Relaxed structures: P4/mmm FePt(100) on P42/nmc ZrO2(100)

2 cells of FePt(100) on 1 of ZrO2(100), with [001] along [010]; the film is strained by −3.0% and −4.6% in the plane and +4.2% along its normal. The learned potential PET-MAD placed the film on the substrate, for up to three pairs of terminations. DFT then relaxed up to 6 Å on each side of the interface, with the rest of the substrate held and the rest of the film rigid, and the same atoms of each slab alone.

The interface (10 Fe, 22 O, 10 Pt and 11 Zr atoms), relaxed in r2SCAN+rVV10:
53
Lattice="3.5958 0 0 0 5.2012 0 0 0 46.08" pbc="T T F"
O 1.797 0.977 6.751
O 1.797 3.428 6.806
Zr 0 2.107 7.09
Zr 1.799 4.759 8.356
O 0.001 0.749 8.61
O 3.594 3.389 8.643
O 1.795 4.185 10.419
O 1.799 1.598 10.574
Zr 0.003 2.546 10.577
Zr 1.798 0 12.262
O 0 1.041 12.262
O 0 3.642 12.262
O 1.798 1.559 14.059
Zr 0 2.601 14.059
O 1.798 4.16 14.059
Zr 1.798 0 15.857
O 0 1.041 15.857
O 0 3.642 15.857
O 1.798 1.559 17.655
Zr 0 2.601 17.655
O 1.798 4.16 17.655
Zr 1.798 0 19.453
O 0 1.041 19.453
O 0 3.642 19.453
Zr 0 2.585 21.22
O 1.798 4.164 21.249
O 1.798 1.558 21.251
O 0 3.671 23.008
O 0 1.029 23.066
Zr 1.798 5.1 23.124
Zr 0 2.485 24.718
O 1.798 1.341 24.916
O 1.798 3.905 24.886
Fe 1.798 0.03 26.575
Fe 1.798 2.697 26.706
Pt 0.001 1.351 27.963
Pt 0 3.962 28.022
Fe 1.798 0.059 29.425
Fe 1.798 2.65 29.456
Pt 0.001 1.356 30.861
Pt 0.001 3.957 30.873
Fe 1.798 0.057 32.27
Fe 1.798 2.657 32.27
Pt 0.001 1.357 33.691
Pt 0.001 3.958 33.691
Fe 1.798 0.057 35.112
Fe 1.798 2.657 35.112
Pt 0.001 1.357 36.534
Pt 0.001 3.958 36.534
Fe 1.798 0.057 37.955
Fe 1.798 2.657 37.955
Pt 0.001 1.357 39.377
Pt 0.001 3.958 39.377

The strained slab of P4/mmm FePt(100) alone (10 Fe and 10 Pt atoms), relaxed in r2SCAN+rVV10:
20
Lattice="3.5958 0 0 0 5.2012 0 0 0 25.92" pbc="T T F"
Fe 1.8 0.076 6.824
Fe 1.8 2.677 6.824
Pt 0.002 1.377 8.01
Pt 0.002 3.977 8.01
Fe 1.8 0.076 9.421
Fe 1.8 2.677 9.421
Pt 0.002 1.377 10.857
Pt 0.002 3.977 10.857
Fe 1.8 0.076 12.249
Fe 1.8 2.677 12.249
Pt 0.002 1.377 13.671
Pt 0.002 3.977 13.671
Fe 1.8 0.076 15.092
Fe 1.8 2.677 15.092
Pt 0.002 1.377 16.513
Pt 0.002 3.977 16.513
Fe 1.8 0.076 17.935
Fe 1.8 2.677 17.935
Pt 0.002 1.377 19.356
Pt 0.002 3.977 19.356
